Relaxed structures from a DFT study of a vacancy of P in InP (F-43m)

They can include metastable forms, forms that only their symmetry keeps from distorting, and reference structures, such as a clean host or a free molecule. Many lattices were held, and may come from another functional. Learned potentials proposed many of the starting structures, and made any amorphous part.

A supercell with the defect (108 In and 107 P atoms, charge -1), relaxed in r2SCAN:
215
Lattice="0 0 17.7201 0 17.7203 0 -17.7203 0 0" pbc="T T T"
In -5.896 0.016 0.014
In -0.029 0.022 -0.001
In -8.864 2.964 0.003
In -2.987 3.038 -0.001
In -11.819 5.907 -0.001
In -14.761 8.858 0.002
In -5.871 11.727 -0.001
In -17.715 11.803 0.006
In -8.831 14.746 -0.001
In -2.964 14.75 0.01
In -5.993 6.315 0.392
In -2.865 8.454 0.406
P -16.241 1.472 1.473
P -10.337 1.472 1.478
P -4.43 1.51 1.478
P -13.29 4.421 1.478
P -1.433 4.44 1.461
P -7.422 4.451 1.489
P -16.235 7.383 1.477
P -10.347 7.384 1.476
P -13.29 10.348 1.477
P -7.428 10.328 1.461
P -1.436 10.32 1.498
P -16.242 13.294 1.483
P -10.339 13.298 1.473
P -4.431 13.258 1.477
P -13.29 16.242 1.477
P -7.374 16.244 1.476
P -1.487 16.244 1.476
In -5.992 8.467 2.544
In -2.862 6.305 2.554
In -2.964 0.015 2.944
In -5.899 14.753 2.942
In -8.831 0.022 2.953
In -11.832 2.929 2.955
In -17.715 2.961 2.953
In -5.873 3.043 2.95
In -14.764 5.908 2.952
In -8.921 5.868 2.992
In -17.658 8.897 2.998
In -11.819 8.861 2.953
In -2.99 11.73 2.954
In -14.744 11.838 2.96
In -8.869 11.809 2.952
In -0.028 14.746 2.954
In -11.795 14.786 2.956
In -14.783 17.704 2.954
P -4.317 4.663 4.197
P -4.543 10.104 4.197
P -13.304 1.454 4.438
P -7.345 1.516 4.414
P -1.489 1.496 4.421
P -16.229 4.425 4.435
P -13.29 7.382 4.438
P -7.422 7.371 4.408
P -1.433 7.399 4.42
P -10.351 10.342 4.435
P -13.273 13.315 4.44
P -7.371 13.271 4.421
P -1.513 13.254 4.416
P -16.273 16.235 4.432
P -4.43 16.242 4.421
P -10.306 16.254 4.432
P -10.389 4.396 4.463
P -16.189 10.373 4.465
In -2.979 3.086 5.774
In -5.873 5.91 5.816
In -2.987 8.861 5.822
In -5.883 11.68 5.775
In -5.891 0.019 5.895
In -0.028 0.008 5.905
In -14.769 2.944 5.916
In -8.845 2.954 5.906
In -17.715 5.907 5.899
In -11.832 5.905 5.931
In -14.744 8.864 5.93
In -8.863 8.857 5.896
In -11.81 11.823 5.916
In -0.01 11.817 5.907
In -2.967 14.748 5.897
In -14.779 14.773 5.908
In -8.831 14.76 5.904
In -11.802 17.714 5.909
P -4.401 1.545 7.315
P -7.345 4.446 7.344
P -4.43 7.382 7.349
P -1.512 10.326 7.346
P -4.461 13.223 7.314
P -16.26 1.472 7.388
P -10.324 1.474 7.386
P -13.304 4.422 7.406
P -1.488 4.44 7.364
P -16.241 7.387 7.388
P -10.337 7.382 7.387
P -13.274 10.346 7.408
P -7.371 10.325 7.364
P -16.256 13.296 7.389
P -10.318 13.295 7.388
P -13.29 16.243 7.385
P -7.359 16.249 7.38
P -1.5 16.238 7.379
In -2.973 0.026 8.834
In -5.891 2.965 8.841
In -8.831 5.907 8.838
In -2.964 5.916 8.844
In -5.896 8.846 8.843
In -0.029 8.861 8.838
In -2.971 11.804 8.839
In -5.889 14.739 8.837
In -14.772 0 8.86
In -11.802 2.951 8.866
In -0.028 2.955 8.852
In -14.783 5.906 8.876
In -11.798 8.862 8.878
In -14.779 11.817 8.865
In -8.832 11.811 8.852
In -11.808 14.765 8.858
In -0.02 14.769 8.865
In -8.844 17.717 8.863
P -13.29 1.475 10.337
P -7.359 1.48 10.331
P -1.5 1.481 10.342
P -16.273 4.428 10.345
P -10.306 4.428 10.326
P -4.43 4.439 10.338
P -13.29 7.383 10.338
P -7.374 7.384 10.336
P -1.487 7.384 10.337
P -16.273 10.339 10.328
P -10.306 10.338 10.345
P -4.431 10.327 10.336
P -13.29 13.292 10.337
P -7.36 13.283 10.344
P -1.501 13.284 10.332
P -16.252 16.243 10.337
P -10.329 16.243 10.338
P -4.429 16.243 10.337
In -11.808 0.002 11.815
In -5.889 0.023 11.841
In -14.779 2.952 11.808
In -8.831 2.956 11.82
In -2.967 2.963 11.832
In -11.795 5.904 11.794
In -5.899 5.918 11.827
In -0.028 5.906 11.834
In -14.785 8.862 11.798
In -8.831 8.861 11.834
In -2.964 8.85 11.83
In -11.801 11.815 11.807
In -5.892 11.802 11.835
In -0.028 11.811 11.821
In -2.973 14.739 11.841
In -14.772 14.766 11.814
In -8.841 14.769 11.811
In -0.02 17.716 11.811
P -16.256 1.471 13.284
P -10.319 1.472 13.285
P -13.273 4.42 13.265
P -7.371 4.439 13.309
P -1.513 4.444 13.327
P -16.242 7.377 13.286
P -10.339 7.387 13.282
P -4.431 7.383 13.322
P -13.305 10.346 13.267
P -7.347 10.323 13.329
P -1.487 10.325 13.311
P -16.259 13.294 13.286
P -10.326 13.295 13.285
P -13.29 16.243 13.288
P -7.36 16.236 13.296
P -1.501 16.248 13.296
P -4.461 1.546 13.357
P -4.399 13.221 13.359
In -14.744 5.9 14.742
In -11.834 8.863 14.742
In -8.832 0.008 14.768
In -2.971 0.02 14.776
In -11.81 2.944 14.757
In -0.01 2.953 14.764
In -8.869 5.908 14.771
In -17.716 8.854 14.777
In -14.771 11.82 14.76
In -8.848 11.817 14.763
In -5.892 14.745 14.778
In -11.802 14.773 14.765
In -0.028 14.759 14.769
In -14.779 17.716 14.763
In -5.883 3.085 14.9
In -2.99 5.906 14.851
In -5.871 8.861 14.854
In -2.978 11.681 14.899
P -13.274 1.452 16.234
P -16.189 4.395 16.207
P -10.35 4.425 16.238
P -13.29 7.383 16.233
P -16.231 10.339 16.241
P -10.388 10.373 16.208
P -13.305 13.314 16.234
P -10.307 16.235 16.242
P -16.273 16.252 16.241
P -7.372 1.496 16.255
P -1.512 1.514 16.254
P -7.429 7.399 16.253
P -1.436 7.362 16.261
P -7.347 13.252 16.257
P -1.487 13.269 16.255
P -4.431 16.244 16.253
P -4.543 4.663 16.476
P -4.313 10.102 16.478
In -14.744 2.93 17.716
In -17.658 5.862 17.683
In -8.919 8.9 17.68
In -11.834 11.838 17.717
In -14.785 14.782 17.718
In -11.798 17.702 17.718
